Relaxed crystal structures

Ag2MgO4 (I41/a), relaxed in r2SCAN+rVV10:
{"group": "I4_1/a", "origin": 2, "cell": {"a": 5.598, "c": 10.012}, "sites": [["Ag", "8c", 0, 0, 0], ["Mg", "4b", 0, 0.25, 0.625], ["O", "16f", 0.1741, 0.0677, 0.8289]]}

MgHgAuAlO4 (P2/m), relaxed in r2SCAN+rVV10:
{"group": "P2/m", "cell": {"a": 5.241, "b": 3.005, "c": 6.292, "beta": 107.74}, "sites": [["Au", "1a", 0, 0, 0], ["Hg", "1e", 0.5, 0.5, 0], ["Al", "1f", 0, 0.5, 0.5], ["Mg", "1g", 0.5, 0, 0.5], ["O", "2m", 0.0885, 0, 0.3373], ["O", "2n", 0.6289, 0.5, 0.3369]]}

AgMgHgAlO4 (P2/m), relaxed in r2SCAN+rVV10:
{"group": "P2/m", "cell": {"a": 5.241, "b": 2.981, "c": 6.35, "beta": 108.79}, "sites": [["Ag", "1a", 0, 0, 0], ["Hg", "1e", 0.5, 0.5, 0], ["Al", "1f", 0, 0.5, 0.5], ["Mg", "1g", 0.5, 0, 0.5], ["O", "2m", 0.0869, 0, 0.3391], ["O", "2n", 0.6215, 0.5, 0.3328]]}

LiMg3HgAuAl2O8 (P2/m), relaxed in r2SCAN+rVV10:
{"group": "P2/m", "cell": {"a": 5.141, "b": 2.939, "c": 10.759, "beta": 90.98}, "sites": [["Au", "1a", 0, 0, 0], ["Hg", "1e", 0.5, 0.5, 0], ["Mg", "1c", 0, 0, 0.5], ["Li", "1h", 0.5, 0.5, 0.5], ["Al", "2n", 0.8284, 0.5, 0.2789], ["Mg", "2m", 0.3281, 0, 0.2805], ["O", "2m", 0.9757, 0, 0.1885], ["O", "2n", 0.5115, 0.5, 0.1882], ["O", "2m", 0.6839, 0, 0.3789], ["O", "2n", 0.1402, 0.5, 0.3829]]}

Mg2AuAlO4 (P2/m), relaxed in r2SCAN+rVV10:
{"group": "P2/m", "cell": {"a": 5.137, "b": 2.963, "c": 10.791, "beta": 90.67}, "sites": [["Au", "1a", 0, 0, 0], ["Au", "1e", 0.5, 0.5, 0], ["Mg", "1c", 0, 0, 0.5], ["Mg", "1h", 0.5, 0.5, 0.5], ["Al", "2n", 0.8371, 0.5, 0.2709], ["Mg", "2m", 0.3351, 0, 0.268], ["O", "2m", 0.9799, 0, 0.1956], ["O", "2n", 0.5243, 0.5, 0.1924], ["O", "2m", 0.6738, 0, 0.3904], ["O", "2n", 0.149, 0.5, 0.3867]]}

LiMgAuAl2O5 (P21/m), relaxed in r2SCAN+rVV10:
{"group": "P2_1/m", "cell": {"a": 4.956, "b": 2.882, "c": 13.483, "beta": 97.59}, "sites": [["Au", "2e", 0.251, 0.25, -0.0004], ["O", "2e", 0.3104, 0.25, 0.1577], ["O", "2e", 0.1953, 0.25, 0.8412], ["Al", "2e", 0.6699, 0.25, 0.2305], ["Al", "2e", 0.8369, 0.25, 0.7737], ["O", "2e", 0.0319, 0.25, 0.3018], ["O", "2e", 0.4804, 0.25, 0.6947], ["Mg", "2e", 0.3837, 0.25, 0.4168], ["Li", "2e", 0.1054, 0.25, 0.569], ["O", "2e", 0.744, 0.25, 0.5023]]}

LiMg4Au3Al4O12 (C2/m), relaxed in r2SCAN+rVV10:
{"group": "C2/m", "cell": {"a": 15.165, "b": 2.908, "c": 11.893, "beta": 114.54}, "sites": [["Au", "2a", 0, 0, 0], ["Au", "4i", 0.3332, 0, 0.0015], ["Li", "2d", 0, 0.5, 0.5], ["Mg", "4i", 0.1625, 0, 0.4985], ["Mg", "4i", 0.6447, 0, 0.2679], ["Al", "4i", 0.98, 0, 0.2785], ["Al", "4i", 0.3154, 0, 0.2771], ["O", "4i", 0.0537, 0, 0.191], ["O", "4i", 0.7397, 0, 0.1935], ["O", "4i", 0.3996, 0, 0.1992], ["O", "4i", 0.9025, 0, 0.3784], ["O", "4i", 0.5681, 0, 0.3864], ["O", "4i", 0.2472, 0, 0.3892]]}

LiMg11HgAu5Al6O24 (P2/m), relaxed in r2SCAN+rVV10:
{"group": "P2/m", "cell": {"a": 5.144, "b": 8.823, "c": 10.779, "beta": 90.37}, "sites": [["Hg", "1d", 0.5, 0, 0], ["Au", "2j", 0.5, 0.3338, 0], ["Au", "1b", 0, 0.5, 0], ["Au", "2i", 0, 0.1682, 0], ["Li", "1g", 0.5, 0, 0.5], ["Mg", "2l", 0.5, 0.3301, 0.5], ["Mg", "1f", 0, 0.5, 0.5], ["Mg", "2k", 0, 0.1642, 0.5], ["Al", "2m", 0.8347, 0, 0.2759], ["Al", "4o", 0.8302, 0.3316, 0.2725], ["Mg", "2n", 0.3298, 0.5, 0.2688], ["Mg", "4o", 0.3313, 0.1661, 0.2741], ["O", "2n", 0.9752, 0.5, 0.1941], ["O", "4o", 0.9802, 0.1665, 0.1919], ["O", "2m", 0.5221, 0, 0.1943], ["O", "4o", 0.5191, 0.3324, 0.1897], ["O", "2n", 0.674, 0.5, 0.3885], ["O", "4o", 0.6806, 0.1733, 0.3852], ["O", "2m", 0.1367, 0, 0.383], ["O", "4o", 0.1518, 0.3336, 0.3866]]}

LiMg7HgAu3Al4O16 (P2/m), no spin, relaxed in r2SCAN+rVV10:
{"group": "P2/m", "cell": {"a": 5.144, "b": 5.874, "c": 10.775, "beta": 90.45}, "sites": [["Au", "2i", 0, 0.2518, 0], ["Hg", "1d", 0.5, 0, 0], ["Au", "1e", 0.5, 0.5, 0], ["Mg", "2k", 0, 0.2468, 0.5], ["Li", "1g", 0.5, 0, 0.5], ["Mg", "1h", 0.5, 0.5, 0.5], ["Al", "2m", 0.8314, 0, 0.2769], ["Al", "2n", 0.8266, 0.5, 0.2735], ["Mg", "4o", 0.3286, 0.2497, 0.2744], ["O", "4o", 0.9766, 0.2506, 0.1915], ["O", "2m", 0.5188, 0, 0.1927], ["O", "2n", 0.5152, 0.5, 0.1886], ["O", "4o", 0.6793, 0.2577, 0.3845], ["O", "2m", 0.1359, 0, 0.3826], ["O", "2n", 0.153, 0.5, 0.3869]]}

LiMg11HgAu5Al6O24 (P-1), relaxed in r2SCAN+rVV10:
{"group": "P-1", "cell": {"a": 5.93, "b": 8.819, "c": 10.776, "alpha": 90, "beta": 90.36, "gamma": 60.22}, "sites": [["Hg", "1a", 0, 0, 0], ["Au", "2i", 0.0003, 0.3334, 0.0004], ["Au", "1d", 0.5, 0, 0], ["Au", "2i", 0.498, 0.3346, 0.0003], ["Li", "1b", 0, 0, 0.5], ["Mg", "2i", -0.0004, 0.3301, 0.4993], ["Mg", "1f", 0.5, 0, 0.5], ["Mg", "2i", 0.502, 0.3313, 0.499], ["Al", "2i", 0.3303, 0.8899, 0.2766], ["Al", "2i", 0.3338, 0.2201, 0.2725], ["Al", "2i", 0.3299, 0.5586, 0.2724], ["Mg", "2i", 0.8315, 0.5562, 0.2688], ["Mg", "2i", 0.8296, 0.2229, 0.2739], ["Mg", "2i", 0.8297, 0.8906, 0.2739], ["O", "2i", 0.4789, 0.0044, 0.1918], ["O", "2i", 0.4768, 0.3422, 0.1933], ["O", "2i", 0.4779, 0.6754, 0.1928], ["O", "2i", 0.019, 0.9934, 0.1937], ["O", "2i", 0.0212, 0.3251, 0.1905], ["O", "2i", 0.0191, 0.6616, 0.1898], ["O", "2i", 0.1716, 0.4446, 0.3887], ["O", "2i", 0.1795, 0.1094, 0.3856], ["O", "2i", 0.1819, 0.7679, 0.3853], ["O", "2i", 0.6362, 0.1211, 0.3825], ["O", "2i", 0.6518, 0.4494, 0.3866], ["O", "2i", 0.6496, 0.7834, 0.3867]]}

LiMg11HgAu5Al6O24 (P-1), relaxed in r2SCAN+rVV10:
{"group": "P-1", "cell": {"a": 5.888, "b": 8.851, "c": 11.199, "alpha": 105.45, "beta": 97.39, "gamma": 60.27}, "sites": [["Hg", "1a", 0, 0, 0], ["Au", "2i", 0.0001, 0.3373, 0.0005], ["Au", "1d", 0.5, 0, 0], ["Au", "2i", 0.4928, 0.3388, 0.0019], ["Li", "1g", 0, 0.5, 0.5], ["Mg", "2i", 0.0006, 0.1693, 0.4959], ["Mg", "1h", 0.5, 0.5, 0.5], ["Mg", "2i", 0.497, 0.1692, 0.4992], ["Mg", "2i", 0.3365, 0.9773, 0.2698], ["Al", "2i", 0.3285, 0.3139, 0.2753], ["Al", "2i", 0.3333, 0.6458, 0.2742], ["Al", "2i", 0.8325, 0.6453, 0.2761], ["Mg", "2i", 0.8329, 0.3138, 0.2725], ["Mg", "2i", 0.8318, 0.9779, 0.271], ["O", "2i", 0.4879, 0.0804, 0.1889], ["O", "2i", 0.4782, 0.4044, 0.195], ["O", "2i", 0.5128, 0.7133, 0.1917], ["O", "2i", 0.0011, 0.0607, 0.1868], ["O", "2i", 0.0081, 0.4062, 0.1953], ["O", "2i", 0.0095, 0.7166, 0.1941], ["O", "2i", 0.1695, 0.5741, 0.3834], ["O", "2i", 0.1771, 0.2437, 0.3868], ["O", "2i", 0.173, 0.8968, 0.3894], ["O", "2i", 0.6513, 0.2482, 0.3895], ["O", "2i", 0.6498, 0.5831, 0.3809], ["O", "2i", 0.6787, 0.8919, 0.3877]]}
